Relaxed structures from a DFT study of the asymmetric 25.3° tilt grain boundary about [0001], (1 -1 0 0)/(7 -4 -3 0) in hcp Ru

They can include metastable forms and reference structures, such as a clean host or a free molecule. Learned potentials proposed many of the starting structures, and made any amorphous part.

A form of the boundary (Ru532), relaxed in r2SCAN:
532
Lattice="8.5247 0 0.006 0 16.3365 0.0005 -3.822 -1.6565 52.1682" pbc="T T T"
Ru 1.065 2.051 0.386
Ru 5.327 2.051 0.386
Ru 1.064 4.773 0.394
Ru 5.326 4.773 0.394
Ru 1.065 7.491 0.392
Ru 5.327 7.491 0.392
Ru 1.067 10.202 0.385
Ru 5.329 10.202 0.385
Ru 1.067 12.923 0.381
Ru 5.329 12.923 0.381
Ru 1.067 15.653 0.387
Ru 5.329 15.653 0.387
Ru 3.197 2.049 1.945
Ru 7.46 2.049 1.945
Ru 3.199 12.928 1.942
Ru 7.462 12.928 1.942
Ru 3.199 15.656 1.948
Ru 7.461 15.656 1.948
Ru 3.195 4.771 1.956
Ru 7.457 4.771 1.956
Ru 3.196 7.49 1.956
Ru 7.458 7.49 1.956
Ru 3.197 10.201 1.952
Ru 7.459 10.201 1.952
Ru 1.067 0.686 2.713
Ru 5.33 0.686 2.713
Ru 1.065 3.408 2.723
Ru 5.327 3.408 2.723
Ru 1.063 6.132 2.737
Ru 5.326 6.132 2.737
Ru 1.065 8.846 2.739
Ru 5.327 8.846 2.739
Ru 1.067 11.565 2.719
Ru 5.329 11.565 2.719
Ru 1.07 14.292 2.714
Ru 5.332 14.292 2.714
Ru 3.202 0.692 4.271
Ru 7.464 0.692 4.271
Ru 3.195 3.417 4.289
Ru 7.457 3.417 4.289
Ru 3.192 6.134 4.308
Ru 7.454 6.134 4.308
Ru 3.194 8.846 4.307
Ru 7.456 8.846 4.307
Ru 3.201 11.557 4.279
Ru 7.463 11.557 4.279
Ru 3.203 14.286 4.271
Ru 7.465 14.286 4.271
Ru 1.068 2.05 5.047
Ru 5.331 2.05 5.047
Ru 1.073 12.909 5.04
Ru 5.335 12.909 5.04
Ru 1.074 15.667 5.032
Ru 5.336 15.667 5.032
Ru 1.06 4.771 5.076
Ru 5.323 4.771 5.076
Ru 1.058 7.492 5.085
Ru 5.321 7.492 5.085
Ru 1.065 10.208 5.071
Ru 5.327 10.208 5.071
Ru 3.2 2.044 6.612
Ru 7.463 2.044 6.612
Ru 3.187 4.763 6.632
Ru 7.449 4.763 6.632
Ru 3.195 10.225 6.648
Ru 7.457 10.225 6.648
Ru 3.207 12.913 6.593
Ru 7.469 12.913 6.593
Ru 3.211 15.671 6.585
Ru 7.474 15.671 6.585
Ru 3.184 7.486 6.658
Ru 7.446 7.486 6.658
Ru 1.083 14.294 7.305
Ru 5.345 14.294 7.305
Ru 1.077 0.689 7.397
Ru 5.34 0.689 7.397
Ru 1.062 3.401 7.392
Ru 5.325 3.401 7.392
Ru 1.047 6.105 7.434
Ru 5.309 6.105 7.434
Ru 1.053 8.872 7.43
Ru 5.315 8.872 7.43
Ru 1.073 11.572 7.449
Ru 5.336 11.572 7.449
Ru 3.227 14.275 8.826
Ru 7.489 14.275 8.826
Ru 3.219 0.697 8.948
Ru 7.481 0.697 8.948
Ru 3.189 3.417 8.996
Ru 7.452 3.417 8.996
Ru 3.168 6.094 9.029
Ru 7.43 6.094 9.029
Ru 3.176 8.881 8.99
Ru 7.438 8.881 8.99
Ru 3.209 11.556 9.047
Ru 7.471 11.556 9.047
Ru 1.104 15.607 9.606
Ru 5.367 15.607 9.606
Ru 1.025 7.516 9.679
Ru 5.287 7.516 9.679
Ru 1.099 12.981 9.67
Ru 5.362 12.981 9.67
Ru 1.076 2.081 9.767
Ru 5.338 2.081 9.767
Ru 1.038 4.717 9.773
Ru 5.301 4.717 9.773
Ru 1.056 10.206 9.843
Ru 5.318 10.206 9.843
Ru 3.246 15.535 11.115
Ru 7.508 15.535 11.115
Ru 3.08 7.481 11.243
Ru 7.342 7.481 11.243
Ru 3.234 2.057 11.342
Ru 7.497 2.057 11.342
Ru 3.308 13.178 11.328
Ru 7.57 13.178 11.328
Ru 3.145 4.661 11.406
Ru 7.408 4.661 11.406
Ru 3.171 10.271 11.398
Ru 7.433 10.271 11.398
Ru 1.132 0.628 11.86
Ru 5.395 0.628 11.86
Ru 0.948 6.083 11.938
Ru 5.21 6.083 11.938
Ru 1.196 12.014 12.041
Ru 5.458 12.014 12.041
Ru 0.932 8.567 12.164
Ru 5.195 8.567 12.164
Ru 1.096 3.23 12.321
Ru 5.358 3.23 12.321
Ru 1.248 14.681 13.03
Ru 5.51 14.681 13.03
Ru -0.943 0.137 13.326
Ru 3.319 0.137 13.326
Ru -0.847 11.733 13.572
Ru 3.415 11.733 13.572
Ru 1.354 10.201 13.74
Ru 5.616 10.201 13.74
Ru -0.715 7.125 13.792
Ru 3.548 7.125 13.792
Ru -0.943 2.701 14.014
Ru 3.319 2.701 14.014
Ru 1.447 5.407 14.102
Ru 5.709 5.407 14.102
Ru 1.218 1.066 14.432
Ru 5.48 1.066 14.432
Ru -0.874 14.145 14.579
Ru 3.389 14.145 14.579
Ru 1.268 12.659 14.789
Ru 5.531 12.659 14.789
Ru 1.349 7.94 15.136
Ru 5.611 7.94 15.136
Ru -0.804 9.478 15.073
Ru 3.458 9.478 15.073
Ru 1.273 3.358 15.54
Ru 5.535 3.358 15.54
Ru -0.747 4.925 15.478
Ru 3.515 4.925 15.478
Ru -0.872 0.33 15.841
Ru 3.39 0.33 15.841
Ru 1.265 15.096 15.824
Ru 5.528 15.096 15.824
Ru -0.834 11.979 16.19
Ru 3.428 11.979 16.19
Ru 1.315 10.418 16.331
Ru 5.578 10.418 16.331
Ru -0.793 7.327 16.569
Ru 3.469 7.327 16.569
Ru 1.335 5.814 16.751
Ru 5.597 5.814 16.751
Ru -0.843 2.694 16.948
Ru 3.419 2.694 16.948
Ru 1.276 1.154 17.122
Ru 5.538 1.154 17.122
Ru -0.85 14.428 17.269
Ru 3.413 14.428 17.269
Ru 1.292 12.867 17.46
Ru 5.555 12.867 17.46
Ru -0.816 9.769 17.712
Ru 3.446 9.769 17.712
Ru 1.32 8.221 17.841
Ru 5.582 8.221 17.841
Ru -0.82 5.124 18.112
Ru 3.443 5.124 18.112
Ru 1.307 3.58 18.222
Ru 5.57 3.58 18.222
Ru -0.844 0.495 18.52
Ru 3.418 0.495 18.52
Ru 1.285 15.285 18.603
Ru 5.547 15.285 18.603
Ru -0.832 12.205 18.886
Ru 3.43 12.205 18.886
Ru 1.306 10.654 19.018
Ru 5.568 10.654 19.018
Ru -0.817 7.565 19.271
Ru 3.446 7.565 19.271
Ru 1.314 6.005 19.411
Ru 5.576 6.005 19.411
Ru -0.83 2.93 19.647
Ru 3.433 2.93 19.647
Ru 1.295 1.377 19.793
Ru 5.557 1.377 19.793
Ru -0.836 14.626 20.03
Ru 3.426 14.626 20.03
Ru 1.298 13.087 20.162
Ru 5.561 13.087 20.162
Ru -0.824 9.991 20.428
Ru 3.439 9.991 20.428
Ru 1.309 8.447 20.557
Ru 5.571 8.447 20.557
Ru -0.822 5.354 20.825
Ru 3.441 5.354 20.825
Ru 1.303 3.806 20.951
Ru 5.565 3.806 20.951
Ru -0.834 0.718 21.202
Ru 3.429 0.718 21.202
Ru 1.297 15.506 21.318
Ru 5.559 15.506 21.318
Ru -0.829 12.423 21.575
Ru 3.433 12.423 21.575
Ru 1.303 10.872 21.71
Ru 5.566 10.872 21.71
Ru -0.824 7.784 21.963
Ru 3.438 7.784 21.963
Ru 1.306 6.236 22.103
Ru 5.569 6.236 22.103
Ru -0.828 3.146 22.358
Ru 3.435 3.146 22.358
Ru 1.301 1.6 22.489
Ru 5.563 1.6 22.489
Ru -0.831 14.847 22.732
Ru 3.432 14.847 22.732
Ru 1.301 13.299 22.871
Ru 5.564 13.299 22.871
Ru -0.826 10.213 23.123
Ru 3.436 10.213 23.123
Ru 1.305 8.664 23.254
Ru 5.567 8.664 23.254
Ru -0.826 5.576 23.515
Ru 3.436 5.576 23.515
Ru 1.304 4.026 23.64
Ru 5.566 4.026 23.64
Ru -0.828 0.939 23.9
Ru 3.434 0.939 23.9
Ru 1.302 -0.611 24.024
Ru 5.564 -0.611 24.024
Ru -0.827 12.642 24.283
Ru 3.435 12.642 24.283
Ru 1.304 11.093 24.412
Ru 5.566 11.093 24.412
Ru -0.826 8.008 24.673
Ru 3.436 8.008 24.673
Ru 1.305 6.456 24.808
Ru 5.567 6.456 24.808
Ru -0.827 3.369 25.056
Ru 3.435 3.369 25.056
Ru 1.303 1.818 25.192
Ru 5.566 1.818 25.192
Ru -0.827 15.07 25.44
Ru 3.435 15.07 25.44
Ru 1.303 13.522 25.568
Ru 5.565 13.522 25.568
Ru -0.826 10.434 25.825
Ru 3.436 10.434 25.825
Ru 1.303 8.887 25.956
Ru 5.565 8.887 25.956
Ru -0.826 5.795 26.215
Ru 3.436 5.795 26.215
Ru 1.303 4.248 26.346
Ru 5.566 4.248 26.346
Ru -0.826 1.16 26.603
Ru 3.436 1.16 26.603
Ru 1.304 -0.389 26.731
Ru 5.566 -0.389 26.731
Ru -0.826 12.863 26.979
Ru 3.436 12.863 26.979
Ru 1.304 11.312 27.115
Ru 5.567 11.312 27.115
Ru -0.828 8.226 27.363
Ru 3.435 8.226 27.363
Ru 1.303 6.674 27.497
Ru 5.566 6.674 27.497
Ru -0.827 3.588 27.759
Ru 3.435 3.588 27.759
Ru 1.304 2.04 27.888
Ru 5.567 2.04 27.888
Ru -0.825 15.293 28.147
Ru 3.438 15.293 28.147
Ru 1.305 13.743 28.271
Ru 5.568 13.743 28.271
Ru -0.827 10.655 28.531
Ru 3.436 10.655 28.531
Ru 1.303 9.106 28.656
Ru 5.565 9.106 28.656
Ru -0.828 6.017 28.917
Ru 3.434 6.017 28.917
Ru 1.303 4.469 29.048
Ru 5.565 4.469 29.048
Ru -0.824 1.382 29.3
Ru 3.438 1.382 29.3
Ru 1.308 -0.166 29.439
Ru 5.57 -0.166 29.439
Ru -0.824 13.081 29.682
Ru 3.438 13.081 29.682
Ru 1.305 11.536 29.813
Ru 5.567 11.536 29.813
Ru -0.829 8.445 30.068
Ru 3.433 8.445 30.068
Ru 1.301 6.897 30.208
Ru 5.563 6.897 30.208
Ru -0.826 3.81 30.461
Ru 3.436 3.81 30.461
Ru 1.306 2.258 30.596
Ru 5.568 2.258 30.596
Ru -0.82 -0.824 30.853
Ru 3.442 -0.824 30.853
Ru 1.311 13.963 30.969
Ru 5.573 13.963 30.969
Ru -0.826 10.875 31.22
Ru 3.437 10.875 31.22
Ru 1.299 9.328 31.346
Ru 5.561 9.328 31.346
Ru -0.832 6.235 31.613
Ru 3.431 6.235 31.613
Ru 1.301 4.69 31.743
Ru 5.563 4.69 31.743
Ru -0.821 1.595 32.008
Ru 3.441 1.595 32.008
Ru 1.313 0.056 32.141
Ru 5.575 0.056 32.141
Ru -0.818 13.305 32.378
Ru 3.445 13.305 32.378
Ru 1.307 11.752 32.524
Ru 5.569 11.752 32.524
Ru -0.837 8.677 32.76
Ru 3.426 8.677 32.76
Ru 1.294 7.117 32.9
Ru 5.556 7.117 32.9
Ru -0.829 4.028 33.153
Ru 3.434 4.028 33.153
Ru 1.309 2.477 33.285
Ru 5.572 2.477 33.285
Ru -0.808 -0.603 33.568
Ru 3.455 -0.603 33.568
Ru 1.321 14.187 33.651
Ru 5.584 14.187 33.651
Ru -0.83 11.101 33.949
Ru 3.432 11.101 33.949
Ru 1.297 9.558 34.059
Ru 5.559 9.558 34.059
Ru -0.843 6.461 34.33
Ru 3.419 6.461 34.33
Ru 1.293 4.912 34.459
Ru 5.556 4.912 34.459
Ru -0.815 1.814 34.711
Ru 3.447 1.814 34.711
Ru 1.327 0.253 34.902
Ru 5.589 0.253 34.902
Ru -0.799 13.528 35.049
Ru 3.463 13.528 35.049
Ru 1.32 11.988 35.222
Ru 5.583 11.988 35.222
Ru -0.858 8.867 35.42
Ru 3.404 8.867 35.42
Ru 1.27 7.354 35.602
Ru 5.533 7.354 35.602
Ru -0.838 4.263 35.839
Ru 3.424 4.263 35.839
Ru 1.311 2.703 35.981
Ru 5.574 2.703 35.981
Ru -0.788 -0.415 36.347
Ru 3.474 -0.415 36.347
Ru 1.349 14.351 36.329
Ru 5.612 14.351 36.329
Ru -0.796 11.323 36.631
Ru 3.466 11.323 36.631
Ru 1.224 9.756 36.693
Ru 5.487 9.756 36.693
Ru -0.872 6.741 37.035
Ru 3.391 6.741 37.035
Ru 1.281 5.204 37.098
Ru 5.544 5.204 37.098
Ru -0.791 2.023 37.382
Ru 3.471 2.023 37.382
Ru 1.351 0.536 37.592
Ru 5.613 0.536 37.592
Ru -0.741 13.615 37.739
Ru 3.521 13.615 37.739
Ru -0.97 9.275 38.069
Ru 3.293 9.275 38.069
Ru 1.42 11.981 38.157
Ru 5.682 11.981 38.157
Ru -0.877 4.48 38.431
Ru 3.386 4.48 38.43
Ru 1.192 7.556 38.379
Ru 5.454 7.556 38.379
Ru 1.324 2.949 38.599
Ru 5.586 2.949 38.599
Ru -2.842 14.545 38.839
Ru 1.42 14.545 38.845
Ru -0.77 0 39.141
Ru 3.492 0 39.141
Ru -0.619 11.452 39.85
Ru 3.644 11.452 39.85
Ru -0.455 6.115 40.007
Ru 3.807 6.115 40.007
Ru -0.719 2.668 40.13
Ru 3.544 2.668 40.13
Ru -0.471 8.598 40.233
Ru 3.791 8.598 40.233
Ru -0.655 14.053 40.311
Ru 3.607 14.053 40.311
Ru -2.831 1.504 40.843
Ru 1.432 1.504 40.843
Ru -2.694 4.411 40.773
Ru 1.569 4.411 40.773
Ru -2.668 10.02 40.765
Ru 1.594 10.02 40.765
Ru -2.757 12.625 40.829
Ru 1.505 12.625 40.829
Ru -2.603 7.2 40.928
Ru 1.659 7.2 40.928
Ru -2.769 -0.854 41.056
Ru 1.493 -0.854 41.056
Ru -0.579 4.475 42.328
Ru 3.684 4.475 42.328
Ru -0.561 9.964 42.398
Ru 3.701 9.964 42.398
Ru -0.599 12.6 42.404
Ru 3.664 12.6 42.404
Ru -0.622 1.7 42.501
Ru 3.64 1.7 42.501
Ru -0.548 7.166 42.492
Ru 3.714 7.166 42.492
Ru -0.627 -0.925 42.565
Ru 3.635 -0.925 42.565
Ru -2.732 3.126 43.124
Ru 1.531 3.126 43.124
Ru -2.691 8.587 43.142
Ru 1.572 8.587 43.142
Ru -2.699 5.8 43.181
Ru 1.564 5.8 43.181
Ru -2.712 11.265 43.175
Ru 1.55 11.265 43.175
Ru -2.742 13.985 43.223
Ru 1.521 13.985 43.223
Ru -2.75 0.407 43.345
Ru 1.512 0.407 43.345
Ru -0.596 3.109 44.722
Ru 3.666 3.109 44.722
Ru -0.576 5.81 44.741
Ru 3.686 5.81 44.741
Ru -0.57 8.576 44.736
Ru 3.693 8.576 44.736
Ru -0.585 11.28 44.779
Ru 3.677 11.28 44.779
Ru -0.6 13.992 44.774
Ru 3.662 13.992 44.774
Ru -0.606 0.388 44.866
Ru 3.656 0.388 44.866
Ru -2.718 4.457 45.523
Ru 1.544 4.457 45.523
Ru -2.707 7.195 45.513
Ru 1.555 7.195 45.513
Ru -2.71 9.918 45.539
Ru 1.552 9.918 45.539
Ru -2.734 -0.989 45.585
Ru 1.528 -0.989 45.585
Ru -2.73 1.768 45.578
Ru 1.533 1.768 45.578
Ru -2.723 12.637 45.559
Ru 1.539 12.637 45.559
Ru -0.597 -0.985 47.139
Ru 3.666 -0.985 47.139
Ru -0.596 1.772 47.131
Ru 3.666 1.772 47.131
Ru -0.588 4.474 47.099
Ru 3.674 4.474 47.099
Ru -0.581 7.189 47.086
Ru 3.681 7.189 47.086
Ru -0.583 9.91 47.095
Ru 3.679 9.91 47.095
Ru -0.591 12.631 47.124
Ru 3.671 12.631 47.124
Ru -2.726 0.396 47.9
Ru 1.537 0.396 47.9
Ru -2.724 3.125 47.892
Ru 1.539 3.125 47.892
Ru -2.717 5.836 47.864
Ru 1.545 5.836 47.864
Ru -2.715 8.547 47.863
Ru 1.548 8.547 47.863
Ru -2.718 11.265 47.882
Ru 1.545 11.265 47.882
Ru -2.725 13.989 47.9
Ru 1.538 13.989 47.9
Ru -0.588 5.835 49.432
Ru 3.674 5.835 49.432
Ru -0.586 8.55 49.434
Ru 3.676 8.55 49.434
Ru -0.588 11.273 49.448
Ru 3.675 11.273 49.448
Ru -0.593 0.39 49.457
Ru 3.67 0.39 49.457
Ru -0.59 3.116 49.452
Ru 3.672 3.116 49.452
Ru -0.59 13.996 49.457
Ru 3.672 13.996 49.457
Ru -2.722 -0.974 50.223
Ru 1.541 -0.974 50.223
Ru -2.722 1.753 50.229
Ru 1.54 1.753 50.229
Ru -2.72 4.48 50.218
Ru 1.542 4.48 50.218
Ru -2.719 7.191 50.215
Ru 1.544 7.191 50.215
Ru -2.718 9.91 50.215
Ru 1.544 9.91 50.215
Ru -2.72 12.632 50.226
Ru 1.542 12.632 50.226
Ru -0.59 -0.971 51.784
Ru 3.673 -0.971 51.784
Ru -0.59 1.759 51.79
Ru 3.672 1.759 51.79
Ru -0.59 4.479 51.786
Ru 3.672 4.479 51.786
Ru -0.588 7.19 51.779
Ru 3.674 7.19 51.779
Ru -0.587 9.908 51.777
Ru 3.675 9.908 51.777
Ru -0.588 12.63 51.785
Ru 3.675 12.63 51.785
